Relaxed crystal structures

Rb4CdP2 (R-3m), relaxed in r2SCAN+rVV10:
{"group": "R-3m", "cell": {"a": 5.902, "c": 27.565}, "sites": [["Rb", "6c", 0, 0, 0.2084], ["Rb", "6c", 0, 0, 0.3887], ["Cd", "3a", 0, 0, 0], ["P", "6c", 0, 0, 0.0868]]}

Cs4CdP2 (R-3m), relaxed in r2SCAN+rVV10:
{"group": "R-3m", "cell": {"a": 6.172, "c": 28.113}, "sites": [["Cs", "6c", 0, 0, 0.2088], ["Cs", "6c", 0, 0, 0.384], ["Cd", "3a", 0, 0, 0], ["P", "6c", 0, 0, 0.085]]}

CsCdP (P4/nmm), relaxed in r2SCAN+rVV10:
{"group": "P4/nmm", "origin": 2, "cell": {"a": 4.525, "c": 8.513}, "sites": [["Cs", "2c", 0.25, 0.25, 0.6446], ["Cd", "2a", 0.75, 0.25, 0], ["P", "2c", 0.25, 0.25, 0.1782]]}

CsCdP (Cmcm), relaxed in r2SCAN+rVV10:
{"group": "Cmcm", "cell": {"a": 7.368, "b": 8.706, "c": 6.784}, "sites": [["Cs", "4c", 0, 0.6179, 0.25], ["Cd", "4a", 0, 0, 0], ["P", "4c", 0, 0.1975, 0.25]]}

Cs4CdP2 (C2/m), relaxed in r2SCAN+rVV10:
{"group": "C2/m", "cell": {"a": 14.23, "b": 6.084, "c": 7.981, "beta": 117.79}, "sites": [["Cs", "4i", 0.1861, 0, 0.7705], ["Cs", "4i", 0.4154, 0, 0.6519], ["Cd", "2a", 0, 0, 0], ["P", "4i", 0.1808, 0, 0.2372]]}

Fr4CdP2 (R-3m), relaxed in r2SCAN+rVV10:
{"group": "R-3m", "cell": {"a": 6.27, "c": 28.421}, "sites": [["Fr", "6c", 0, 0, 0.209], ["Fr", "6c", 0, 0, 0.3813], ["Cd", "3a", 0, 0, 0], ["P", "6c", 0, 0, 0.0842]]}

Fr4CdP2 (P63/mmc), relaxed in r2SCAN+rVV10:
{"group": "P6_3/mmc", "cell": {"a": 6.397, "c": 18.724}, "sites": [["Fr", "4f", "1/3", "2/3", 0.9322], ["Fr", "4e", 0, 0, 0.1446], ["Cd", "2c", "1/3", "2/3", 0.25], ["P", "4f", "1/3", "2/3", 0.121]]}

Fr4CdP2 (Pnnm), relaxed in r2SCAN+rVV10:
{"group": "Pnnm", "cell": {"a": 9.252, "b": 10.773, "c": 6.447}, "sites": [["Fr", "4g", 0.2402, 0.4654, 0], ["Fr", "4g", 0.4143, 0.801, 0], ["Cd", "2a", 0, 0, 0], ["P", "4g", 0.2104, 0.1296, 0]]}
